Relaxed point defects in KGaGe4Se10 (I-4)

Each is one defect in a periodic cell, named by the atoms that it adds and removes. Nearby atoms may have rearranged, and its site needn't be the most stable one. Unless it was free, the lattice is the bulk crystal's, which may come from another functional.

Se in place of one K atom (Ga3Ge12K2Se31, charge -2, atomic moments summing to 0.6 μB), loosely relaxed in r2SCAN+rVV10:
48
Lattice="4.2251 4.2251 7.8363 -8.4502 8.4502 0 -12.6753 -4.2251 7.8363" pbc="T T T"
K -4.156 4.191 0.078
Ge -10.179 7.585 1.224
Se -5.194 1.842 2.545
Se -11.844 6.651 2.549
Se -8.491 8.223 2.756
Ga -4.232 0.057 3.844
Se -12.541 4.191 4.991
Se -6.001 7.583 5.043
Se -6.025 -1.038 5.087
Se -2.526 1.097 5.142
Se -10.872 0.816 5.263
Se -4.857 4.166 5.389
Ge -13.309 5.9 6.447
Ge -11.822 2.54 6.5
Ge -3.679 2.495 6.641
Ge -5.138 6.153 6.682
Se -3.044 6.846 7.613
Se -5.399 10.048 7.564
Se -15.199 5.189 7.731
Se -11.458 6.805 7.653
K -8.321 -0.052 7.84
Se -13.593 1.63 7.817
Se -18.517 3.124 7.839
Se -1.745 3.211 7.824
Se 1.594 5.167 7.794
Se -11.7 -1.719 7.896
Se -9.99 3.14 7.892
Se -8.1 8.173 7.876
Se -5.14 1.395 8.133
Se -6.841 6.366 8.45
Ge -6.065 3.55 8.949
Ge -14.279 3.479 9.115
Ge -10.904 5 9.092
Ge -2.64 5.007 9.101
Ge -19.483 4.848 9.169
Se -17.829 5.957 10.39
Se -15.845 2.376 10.452
Se -7.47 2.372 10.546
Se -12.636 4.329 10.557
Se -4.332 4.386 10.561
Se -9.456 6.003 10.617
Ga -16.812 4.188 11.708
Ga -8.482 4.135 11.76
Se -8.278 0.055 12.847
Se -15.038 5.242 12.943
Se -10.281 3.263 13.127
Ge -16.176 6.757 14.335
Ge -9.209 1.606 14.354

Se in place of one K atom (Ga3Ge12K2Se31, charge -4, atomic moments summing to 0.7 μB), relaxed in r2SCAN+rVV10:
48
Lattice="4.2251 4.2251 7.8363 -8.4502 8.4502 0 -12.6753 -4.2251 7.8363" pbc="T T T"
Se -5.178 1.918 2.531
Se -11.941 6.708 2.643
Se -8.453 7.91 2.585
Ga -4.249 0.138 3.886
Se -6.012 7.575 5.013
Se -2.503 1.214 5.095
Se -5.975 -1.035 5.152
Se -12.261 4.223 5.177
Se -10.84 0.757 5.283
Se -4.788 4.247 5.304
Ge -13.152 5.979 6.536
Ge -3.671 2.585 6.602
Ge -11.637 2.471 6.654
Ge -5.263 6.117 6.704
Se -5.988 9.758 7.461
Se -18.43 3.17 7.62
Se -11.473 7.083 7.738
K -8.239 -0.178 7.835
Se -1.737 3.349 7.759
Se 1.639 5.14 7.812
Se -15.075 5.191 7.759
Se -3.255 6.925 7.765
Se -8.082 8.418 7.791
Se -11.727 -1.791 7.913
Se -13.536 1.646 7.878
Se -5.193 1.567 8.077
Se -9.807 2.771 8.088
Se -7.08 6.192 8.272
Ge -5.986 3.745 9.024
Ge -10.898 4.974 9.023
Ge -6.062 11.622 8.972
Ge -19.441 4.714 9.075
Ge -2.645 5.07 9.14
Ge -14.186 3.494 9.209
Se -15.854 2.358 10.404
Se -17.884 5.88 10.386
Se -7.398 2.469 10.529
Se -9.436 6.03 10.606
Se -4.207 4.297 10.667
Se -12.644 4.411 10.69
Ga -16.775 4.151 11.705
Ga -8.477 4.195 11.781
Se -8.351 0.015 12.776
Se -15.067 5.266 12.93
Se -10.282 3.277 13.129
Ge -9.195 1.565 14.291
Ge -16.363 6.688 14.415
K -12.698 4.284 15.549

Se in place of one Ga atom (Ga2Ge12K3Se31, charge +1), relaxed in r2SCAN+rVV10:
48
Lattice="4.2251 4.2251 7.8363 -8.4502 8.4502 0 -12.6753 -4.2251 7.8363" pbc="T T T"
Ge -10.059 7.867 1.42
Se -11.66 6.838 2.89
Se -8.354 8.523 2.878
Se -5.205 1.809 3.056
Se -4.207 0.038 4.356
Se -6.36 -1.33 4.945
Se -12.933 3.984 4.919
Se -1.967 1.406 5.128
Se -11.021 0.774 5.156
Se -3.695 4.528 5.184
Se -5.931 7.6 5.371
Ge -12.07 2.412 6.437
Ge -13.632 5.677 6.386
Ge -3.15 2.755 6.626
Ge -4.758 6.029 6.648
K -8.574 8.18 7.543
Se -11.864 6.735 7.598
Se -11.596 -1.621 7.734
Se -10.189 3.186 7.658
Se -6.684 5.158 7.725
K -8.326 -0.034 7.787
Se -4.927 1.657 7.79
Se -15.444 5.066 7.759
Se -13.69 1.504 7.931
Se -18.62 3.151 7.903
Se 1.661 5.398 7.975
Se -5.401 10.146 7.96
Se -1.426 3.318 8.157
Se -3.115 6.964 8.16
Ge -11.123 4.922 8.979
Ge -14.419 3.413 9.135
Ge -5.822 3.436 9.102
Ge -19.435 5.018 9.133
Ge -2.548 5.005 9.382
Se -9.445 5.943 10.241
Se -7.495 2.343 10.311
Se -16.078 2.425 10.437
Se -17.813 6.076 10.432
Se -12.767 4.312 10.555
Se -4.325 4.282 10.727
Ga -8.545 4.13 11.578
Ga -16.914 4.266 11.738
Se -8.589 -0.06 12.907
Se -10.329 3.149 12.884
Se -15.16 5.191 13.099
Ge -9.202 1.695 14.34
Ge -16.266 6.777 14.427
K -12.604 4.378 15.245

K in place of one Se atom (Ga3Ge12K4Se29, charge +1), relaxed in r2SCAN+rVV10:
48
Lattice="4.2251 4.2251 7.8363 -8.4502 8.4502 0 -12.6753 -4.2251 7.8363" pbc="T T T"
Ge -10.113 7.545 1.203
Se -5.032 1.802 2.463
Se -11.838 6.58 2.462
Se -8.352 7.677 2.736
Ga -4.682 8.244 3.389
Ga -4.146 -0.034 3.794
K -0.949 4.74 4.382
Se -4.333 4.155 4.922
Se -2.321 0.972 5.048
Se -6.152 7.444 5.142
Se -10.541 1.127 5.229
Se -12.254 4.387 5.165
Se -5.873 -0.904 5.254
Ge -3.474 2.509 6.403
Ge -4.947 5.898 6.406
Ge -11.677 2.632 6.624
Ge -13.286 5.933 6.602
Se -5.641 10.104 7.357
K -8.326 -0.043 7.597
Se -18.661 2.68 7.555
Se -1.552 3.282 7.582
Se -3.098 6.872 7.561
K -16.707 0.014 7.755
Se -13.524 1.671 7.8
Se -15.225 5.146 7.767
Se -6.737 5.2 7.791
Se -5.112 1.61 7.862
K -8.598 8.238 7.943
Se 1.925 5.437 8.14
Se -9.954 3.181 8.155
Se -11.719 6.82 8.169
Se -11.211 -2.029 8.307
Ge -2.434 5.047 8.95
Ge -5.744 3.517 9.149
Ge -14.249 3.472 9.157
Ge -19.15 4.274 9.336
Ge -10.961 4.927 9.418
Se -15.937 2.257 10.279
Se -4.023 4.34 10.52
Se -7.298 2.501 10.559
Se -9.402 6.048 10.75
Se -12.706 4.146 10.832
Ga -8.149 4.316 11.89
Se -15.662 5.436 12.183
Se -8.429 0.236 12.91
Se -9.8 3.477 13.441
Ge -16.395 6.692 14.039
Ge -8.832 1.723 14.671

K in place of one Se atom (Ga3Ge12K4Se29, charge +3), loosely relaxed in r2SCAN+rVV10:
48
Lattice="4.2251 4.2251 7.8363 -8.4502 8.4502 0 -12.6753 -4.2251 7.8363" pbc="T T T"
Ge -9.942 7.245 1.686
Se -4.532 1.057 1.88
Se -8.44 8.542 2.912
Se -11.371 6.26 3.192
Ga -4.374 8.552 3.959
Ga -3.816 -0.172 4.162
Se -4.203 4.142 5.045
Se -12.894 4.18 5.142
Se -5.845 -0.78 5.248
Se -6.06 7.544 5.34
Se -11.002 0.901 5.359
Se -2.163 1.159 5.389
Ge -4.915 5.866 6.508
Ge -12.04 2.568 6.623
Ge -13.446 5.942 6.601
Ge -3.375 2.713 6.721
Se -18.672 3.679 7.497
Se -2.922 6.595 7.616
K -8.18 0.317 7.737
Se -13.882 1.717 7.909
Se -15.389 5.436 7.867
Se -11.658 6.8 7.9
Se -12.124 -1.52 8.037
Se -4.997 1.612 8.041
Se 1.288 4.502 7.97
Se -6.684 5.173 7.957
K -8.336 8.158 8.042
Se -10.235 3.111 8.065
Se -4.791 9.668 8.339
Ge -2.476 4.457 8.599
Ge -14.551 3.636 9.156
Ge -19.557 5.084 9.181
Ge -5.727 3.476 9.334
Ge -11.113 4.96 9.271
Se -16.168 2.543 10.443
Se -3.819 4.199 10.544
Se -17.943 6.175 10.45
Se -9.51 5.956 10.637
Se -7.355 2.387 10.651
Se -12.892 4.321 10.696
K -12.471 0.895 11
Ga -8.497 4.151 11.843
Se -15.224 5.443 12.921
Se -10.507 3.219 13.088
Se -9.459 -0.314 13.414
Ge -16.314 6.709 14.523
Ge -9.547 1.73 14.573
K -12.93 4.77 15.46

K in place of one Se atom (Ga3Ge12K4Se29, charge -1), loosely relaxed in r2SCAN+rVV10:
48
Lattice="4.2251 4.2251 7.8363 -8.4502 8.4502 0 -12.6753 -4.2251 7.8363" pbc="T T T"
Ge -1.692 -0.413 1.541
Ge -7.073 8.78 1.679
Se -5.426 1.735 2.488
Ga -4.414 -0.136 3.679
Se -4.381 4.202 4.803
Se -2.597 0.919 4.899
Se -12.745 4.146 4.868
Se -10.913 0.913 5.045
Se -6.086 7.522 4.986
Se -6.133 -1.006 5.14
K 1.175 2.553 5.411
Ge -3.67 2.484 6.269
Ge -5.119 5.865 6.301
Ge -11.982 2.516 6.394
Ge -13.413 5.857 6.386
Se -5.549 1.598 7.463
Se 1.329 5.166 7.546
Se -11.541 6.796 7.509
Se -3.299 6.734 7.588
Se -1.849 2.971 7.717
Se -10.083 3.147 7.664
Se -15.258 5.156 7.7
Se -6.945 5.307 7.716
K -8.884 -0.43 7.771
Se -13.634 1.582 7.826
Se -18.378 3.272 7.791
Se -5.157 10.248 7.975
Se -11.981 -1.812 8.168
Ge -6.071 3.405 8.897
Ge -2.684 4.86 8.908
Ge -10.951 4.984 8.923
Ge -14.292 3.491 9.091
Se -7.818 10.827 10.124
K -5.898 7.607 10.186
Se -7.602 2.326 10.293
Se -9.329 5.975 10.284
Se -4.392 4.155 10.385
Se -17.927 6.022 10.44
Se -15.848 2.45 10.466
Se -12.613 4.382 10.478
Ga -8.513 4.126 11.613
Ga -16.862 4.309 11.676
Se -8.433 0.007 12.939
Se -10.261 3.267 12.972
Se -15.104 5.142 13.068
Ge -9.316 1.652 14.424
Ge -16.042 6.803 14.457
K -12.646 4.28 15.509

K in place of one Se atom (Ga3Ge12K4Se29, charge +2, atomic moments summing to 0.7 μB), loosely relaxed in r2SCAN+rVV10:
48
Lattice="4.2251 4.2251 7.8363 -8.4502 8.4502 0 -12.6753 -4.2251 7.8363" pbc="T T T"
K -4.53 4.492 0.083
Ge -10.034 7.628 1.528
Se -5.002 1.31 2.202
Se -8.432 8.649 2.917
Se -11.509 6.557 2.967
Ga -4.336 8.45 4.02
Ga -4.095 -0.03 4.12
Se -4.254 4.075 5.125
Se -12.735 4.152 5.116
Se -6.004 -0.974 5.205
Se -10.967 0.872 5.297
Se -6.141 7.461 5.271
Se -2.359 1.054 5.487
Ge -5.051 5.809 6.515
Ge -12.018 2.494 6.61
Ge -13.427 5.868 6.572
Ge -3.438 2.692 6.846
K -8.218 0.202 7.495
Se -18.555 3.431 7.711
Se -3.186 6.597 7.767
Se -11.585 6.738 7.798
Se -11.738 -1.536 7.892
Se -13.846 1.649 7.917
Se -6.875 5.087 7.871
Se -15.312 5.335 7.909
Se 1.493 5.033 7.984
Se -5.105 1.555 8.092
Se -10.231 3.009 8.091
K -8.191 8.251 8.128
Se -5.068 9.984 8.115
Ge -2.654 4.503 8.795
Ge -14.48 3.542 9.217
Ge -11.078 4.94 9.238
Ge -19.474 5.047 9.187
Ge -5.933 3.425 9.302
Se -17.812 6.055 10.471
Se -16.046 2.435 10.552
Se -7.574 2.372 10.599
Se -4.133 4.187 10.63
Se -9.498 5.986 10.592
Se -12.807 4.286 10.714
K -11.826 0.919 10.766
Ga -8.56 4.177 11.86
Se -8.81 -0.018 13.043
Se -15.195 5.225 13.091
Se -10.419 3.265 13.167
Ge -16.242 6.804 14.439
Ge -9.321 1.723 14.545

Ga in place of one Se atom (Ga4Ge12K3Se29, charge -1), loosely relaxed in r2SCAN+rVV10:
48
Lattice="4.2251 4.2251 7.8363 -8.4502 8.4502 0 -12.6753 -4.2251 7.8363" pbc="T T T"
K -4.526 4.15 0.484
Ge -1.888 -0.623 1.172
Se -8.73 8.563 2.742
Se -5.494 2.078 3.019
Ga -4.242 8.387 3.933
Ga -4.37 0.236 4.008
Se -12.521 4.352 5.009
Se -10.726 1.079 5.086
Se -5.927 7.193 5.125
Se -6.112 -0.999 5.192
Se -2.443 0.73 5.286
Se -3.443 4.164 5.489
Ge -11.879 2.602 6.453
Ge -13.417 5.923 6.515
Ge -4.722 5.789 6.614
Ge -3.151 2.23 7.065
K -8.458 7.881 7.384
Ga -0.912 3.5 7.584
Se -6.717 4.989 7.646
Se 1.586 5.416 7.646
K -8.438 -0.046 7.71
Se -5.394 1.462 7.706
Se -13.717 1.668 7.67
Se -5.482 10.177 7.689
Se -11.61 -1.597 7.843
Se -15.254 5.215 7.85
Se -10.084 3.175 7.894
Se -11.71 6.8 7.932
Se -18.687 3.106 7.957
Se -3.478 7.027 8.205
Ge -5.831 3.308 9.098
Ge -14.307 3.443 9.123
Ge -2.424 5.032 9.143
Ge -19.595 4.938 9.172
Ge -11.013 4.936 9.212
Se -8.003 11.196 10.118
Se -15.931 2.401 10.441
Se -7.594 2.461 10.398
Se -9.401 6.105 10.436
Se -4.192 4.072 10.57
Se -18.006 5.943 10.552
Se -12.657 4.087 10.677
Ga -8.32 4.336 11.673
Se -8.335 0.107 12.841
Se -10.116 3.492 13.045
Se -15.153 5.222 13.026
Ge -9.124 1.799 14.281
Ge -16.271 6.805 14.337

Ge in place of one Se atom (Ga3Ge13K3Se29, charge -2), loosely relaxed in r2SCAN+rVV10:
48
Lattice="4.2251 4.2251 7.8363 -8.4502 8.4502 0 -12.6753 -4.2251 7.8363" pbc="T T T"
K -4.212 4.132 0.265
Ge -9.865 7.78 1.699
Se -11.741 6.704 2.693
Se -5.152 1.821 2.878
Ge -8.368 9.285 3.057
Ga -4.745 8.543 3.696
Ga -4.152 -0.003 4.062
Se -6.903 7.728 4.351
Se -3.715 4.149 5.03
Se -12.473 4.206 5.059
Se -6.008 -0.991 5.248
Se -10.915 0.965 5.206
Se -2.342 0.697 5.492
Ge -4.679 6.13 6.193
Ge -13.347 5.845 6.508
Ge -11.977 2.507 6.605
Ge -3.298 2.54 6.631
Se -11.448 -1.733 7.299
Se -18.608 3.119 7.618
Se -6.59 5.28 7.601
K -8.244 0.116 7.696
K -8.147 8.292 7.677
Se -13.83 1.637 7.836
Se -15.242 5.265 7.797
Se -11.559 6.722 7.826
Se -2.847 6.7 7.799
Se -5.169 1.688 7.873
Se -10.203 3.014 8.103
Se 1.799 5.341 8.13
Se -1.537 2.975 8.17
Se -5.208 10.056 8.16
Ge -19.508 5.009 8.925
Ge -5.843 3.626 9.085
Ge -14.493 3.482 9.193
Ge -11.107 4.905 9.27
Ge -2.413 4.938 9.255
Se -17.645 6.091 9.946
Se -16.2 2.465 10.414
Se -7.487 2.522 10.391
Se -9.518 6.02 10.569
Se -12.872 4.277 10.719
Se -4.236 4.35 10.662
Ga -8.507 4.2 11.779
Se -8.887 -0.251 12.866
Se -10.326 3.189 12.994
Se -15.632 4.846 13.081
Ge -9.245 1.585 14.325
Ge -16.361 6.653 14.374

Ge in place of one Se atom (Ga3Ge13K3Se29, charge -1, atomic moments summing to 0.6 μB), loosely relaxed in r2SCAN+rVV10:
48
Lattice="4.2251 4.2251 7.8363 -8.4502 8.4502 0 -12.6753 -4.2251 7.8363" pbc="T T T"
K -4.238 4.169 0.117
Ge -9.857 7.652 1.687
Se -5.19 1.83 2.745
Se -11.763 6.664 2.676
Ge -8.232 8.918 3.139
Ga -4.202 0.012 3.968
Se -6.578 7.705 4.666
Se -12.499 4.199 5.023
Se -3.906 4.214 4.987
Se -6.016 -0.979 5.205
Se -10.933 0.941 5.205
Se -2.381 0.82 5.325
Ge -4.863 6.042 6.254
Ge -13.367 5.845 6.466
Ge -11.98 2.514 6.577
Ge -3.378 2.566 6.553
Se -11.422 -1.703 7.446
Se -6.73 5.246 7.623
K -8.295 0.072 7.686
Se -18.552 3.135 7.71
Se -15.262 5.195 7.706
Se -3.01 6.736 7.738
Se -13.788 1.608 7.839
Se -5.208 1.698 7.821
Se -11.625 6.755 7.821
K -8.328 8.354 7.93
Se -10.186 3.063 8.03
Se -1.579 3.074 8.014
Se -5.209 10 8.089
Se 1.897 5.35 8.261
Ge -19.406 5.026 9.021
Ge -14.451 3.483 9.148
Ge -5.91 3.58 9.097
Ge -11.098 4.922 9.224
Ge -2.493 4.961 9.176
Se -17.61 6.159 10.079
Se -16.147 2.48 10.394
Se -7.519 2.457 10.41
Se -9.5 6.006 10.54
Se -4.279 4.364 10.607
Se -12.842 4.289 10.677
Ga -17.186 4.363 11.576
Ga -8.516 4.18 11.776
Se -8.828 -0.201 12.928
Se -10.299 3.168 13.055
Se -15.431 4.964 13.104
Ge -9.194 1.598 14.409
Ge -16.289 6.697 14.416

Ge in place of one K atom (Ga3Ge13K2Se30, charge +1), loosely relaxed in r2SCAN+rVV10:
48
Lattice="4.2251 4.2251 7.8363 -8.4502 8.4502 0 -12.6753 -4.2251 7.8363" pbc="T T T"
K -4.488 4.211 0.19
Ge -10.206 7.748 1.235
Se -11.93 6.808 2.497
Se -5.464 1.923 2.747
Se -8.555 8.397 2.788
Ga -4.217 0.175 3.867
Se -12.266 4.323 5.026
Se -4.154 4.272 5.03
Se -6.11 7.532 5.137
Se -10.704 1.031 5.231
Se -2.41 0.991 5.218
Se -5.899 -0.877 5.274
Ge -5.079 5.914 6.426
Ge -13.162 5.959 6.445
Ge -3.506 2.569 6.542
Ge -11.858 2.578 6.568
Se -7.082 4.897 7.489
K -8.558 -0.311 7.706
Se -5.39 1.596 7.686
Se -13.743 1.727 7.724
Se -5.396 10.131 7.705
Se -18.597 3.239 7.825
Se 1.534 5.317 7.805
Se -11.236 6.776 7.844
Se -11.755 -1.597 7.928
Se -14.932 5.439 7.932
Se -1.755 3.141 8.026
Se -3.55 6.847 7.966
Se -10.081 3.014 8.09
Ge -8.417 6.967 8.296
Ge -5.981 3.341 9.146
Ge -14.259 3.521 9.177
Ge -19.541 4.95 9.18
Ge -2.703 4.978 9.175
Ge -10.97 4.866 9.272
Se -15.937 2.479 10.41
Se -17.879 6.012 10.432
Se -7.58 2.338 10.494
Se -9.276 5.996 10.526
Se -4.434 4.253 10.625
Se -12.641 4.219 10.762
Ga -16.917 4.242 11.747
Ga -8.243 4.148 11.9
Se -8.504 0.082 12.865
Se -15.148 5.216 13.046
Se -10.164 3.461 13.132
Ge -16.245 6.828 14.345
Ge -9.235 1.712 14.393

Ge in place of one Ga atom (Ga2Ge13K3Se30, charge -1), relaxed in r2SCAN+rVV10:
48
Lattice="4.2251 4.2251 7.8363 -8.4502 8.4502 0 -12.6753 -4.2251 7.8363" pbc="T T T"
Ge -10.099 7.568 1.202
Se -11.611 6.399 2.453
Se -5.149 2.006 2.633
Se -8.465 8.334 2.72
Ga -4.199 8.398 3.904
Ge -4.273 -0.084 4.002
Se -4.157 4.243 5.1
Se -12.919 4.272 5.079
Se -10.907 1.01 5.182
Se -6.036 7.48 5.158
Se -2.245 1.06 5.308
Se -6.418 -0.969 5.488
Ge -12.015 2.604 6.477
Ge -4.959 5.924 6.524
Ge -3.356 2.615 6.598
Ge -13.631 5.919 6.626
Se -5.159 10.034 7.633
Se -10.111 3.271 7.729
Se 1.663 5.133 7.732
K -8.435 8.529 7.746
Se -11.64 -1.673 7.815
Se -13.698 1.577 7.818
Se -18.471 3.186 7.759
Se -6.825 5.258 7.827
K -0.042 8.383 7.846
Se -5.126 1.696 7.914
Se -11.788 6.817 7.869
Se -3.275 6.945 7.853
K -8.473 0.047 7.969
Se -1.591 3.362 7.972
Se -15.326 5.184 8.079
Ge -19.462 4.889 9.11
Ge -11.051 4.957 9.131
Ge -14.33 3.377 9.224
Ge -5.826 3.568 9.181
Ge -2.534 5.152 9.216
Se -7.465 2.482 10.449
Se -9.426 6.022 10.426
Se -15.941 2.309 10.528
Se -17.907 5.96 10.482
Se -12.576 4.031 10.664
Se -4.23 4.419 10.689
Ga -8.462 4.248 11.74
Se -8.313 0.054 12.764
Se -15.004 5.199 12.867
Se -10.236 3.271 13.05
Ge -16.078 6.776 14.219
Ge -9.149 1.629 14.303

Ge in place of one Ga atom (Ga5Ge25K6Se60, charge +1), relaxed in r2SCAN+rVV10:
96
Lattice="4.2251 -12.6753 -7.8363 4.2251 12.6753 -7.8363 12.6753 -4.2251 7.8363" pbc="T T T"
Se 8.442 -0.011 -12.85
Se 12.654 -4.206 -10.68
Se 6.032 -7.506 -10.455
Se 10.864 -0.922 -10.46
Se 6.03 0.938 -10.486
Ge 4.963 -5.881 -9.163
Ge 13.353 -5.851 -9.16
Ge 11.929 -2.545 -9.169
Ge 4.958 2.537 -9.17
Se 11.608 -6.823 -7.879
Se 15.249 -5.288 -7.861
Se 13.713 -1.655 -7.871
K 8.409 -0.079 -7.94
Se 5.31 6.791 -7.851
Se 5.226 -10.089 -7.837
Se 6.816 -5.228 -7.837
Se 10.085 -3.205 -7.841
Se 18.529 -3.211 -7.836
Se 5.243 -1.631 -7.85
Se 11.625 1.649 -7.821
Se 6.824 3.152 -7.827
Se 10.092 5.294 -7.804
K 8.317 -8.407 -7.673
Ge 5.872 -11.94 -6.511
Ge 10.999 -4.966 -6.525
Ge 19.462 -4.963 -6.52
Ge 5.883 -3.48 -6.515
Ge 14.341 -3.507 -6.537
Ge 11.061 3.546 -6.523
Ge 5.865 4.9 -6.542
Se 7.492 -10.87 -5.209
Se 9.4 -6.029 -5.201
Se 17.833 -6.024 -5.226
Se 7.505 -2.419 -5.211
Se 15.949 -2.439 -5.229
Se 9.438 2.469 -5.166
Se 7.488 5.978 -5.185
Se 12.685 -4.261 -5.048
Se 4.224 -4.214 -5.019
Se 4.22 4.22 -5.015
Se 12.705 4.247 -5.005
Ga 8.446 -12.663 -3.919
Ga 8.452 -4.217 -3.924
Ga 16.889 -4.234 -3.925
Ge 8.452 4.224 -3.923
Se 8.421 -8.457 -2.796
Se 16.908 -8.446 -2.824
Se 8.468 -0.012 -2.828
Se 16.934 -0.001 -2.814
Se 6.689 3.259 -2.672
Se 10.211 5.205 -2.68
Se 15.092 -13.617 -2.631
Se 10.24 -11.738 -2.603
Se 6.646 -5.165 -2.638
Se 15.09 -5.164 -2.627
Se 1.808 -3.278 -2.626
Se 10.263 -3.286 -2.632
Se 15.124 3.283 -2.609
Ge 16.153 -15.239 -1.329
Ge 9.177 -10.115 -1.31
Ge 7.722 -6.763 -1.322
Ge 16.163 -6.785 -1.334
Ge 0.737 -1.66 -1.325
Ge 9.208 -1.671 -1.324
Ge 7.771 1.64 -1.315
Ge 16.191 1.657 -1.322
K 4.267 -4.107 -0.185
K 12.704 -12.675 0.001
Se 15.889 -11.036 -0.007
Se 11.031 -9.481 0.019
Se 14.314 -7.427 0
Se 9.488 -5.856 -0.011
K 12.698 -4.24 -0.003
Se 7.44 -2.563 -0.004
Se 15.881 -2.597 -0.004
Se 2.585 -1.016 0.011
Se 11.054 -1.02 0.006
Se 14.338 1.033 0.016
Se 5.875 1.072 -0.014
Se 9.517 2.599 -0.028
Se 15.885 5.86 -0.01
K 12.766 4.207 0.096
Ge 15.245 -9.18 1.316
Ge 10.142 -7.7 1.323
Ge 6.794 -0.699 1.313
Ge 15.233 -0.745 1.322
Ge 10.138 0.741 1.321
Se 13.622 -10.242 2.616
Se 11.744 -6.632 2.635
Se 5.173 -1.77 2.606
Se 13.62 -1.801 2.63
Se 11.746 1.806 2.63
Se 8.447 0.054 2.805
Ga 12.687 -8.447 3.912
Ga 12.68 -0.001 3.931
Se 12.677 -4.224 5.019
